Relaxed structures from a DFT study of the gas-phase oxidative addition Co(CO)2(NO) + HCl → CoHCl(CO)2(NO)

They can include metastable forms and fragments. Learned potentials proposed many of the starting structures.

A free molecule (2 C, 1 Cl, 1 Co, 1 H, 1 N and 3 O atoms, singlet), relaxed in ωB97X-D3(BJ):
9
pbc="F F F"
Co 0.131 -0.03 0.113
C -0.118 1.503 -0.921
O -0.267 2.451 -1.518
C -1.131 -1.211 -0.589
O -1.904 -1.937 -0.979
Cl -1.329 0.704 1.654
H 1.028 -0.495 -0.951
N 1.379 -0.372 1.229
O 2.211 -0.612 1.962

A free molecule (2 C, 1 Cl, 1 Co, 1 H, 1 N and 3 O atoms, triplet), relaxed in ωB97X-D3(BJ):
9
pbc="F F F"
Co 0.139 0.153 0.109
C -0.222 1.473 -1.127
O -0.426 2.288 -1.883
C -1.07 -1.25 -0.508
O -1.801 -2.037 -0.853
Cl -1.073 1.072 1.72
H 1.186 -0.22 -0.875
N 1.185 -0.824 1.368
O 2.082 -0.656 2.05

The reactants' complex (2 C, 1 Cl, 1 Co, 1 H, 1 N and 3 O atoms, singlet), relaxed in ωB97X-D3(BJ):
9
pbc="F F F"
Co 0.379 -0.191 -0.012
C -0.211 -1.609 -1.047
O -0.589 -2.482 -1.666
C 0.962 1.143 -1.192
O 1.353 1.932 -1.908
N 0.562 -0.955 1.734
O 0.881 0.249 1.83
Cl -1.928 0.91 0.543
H -1.409 1.003 1.718
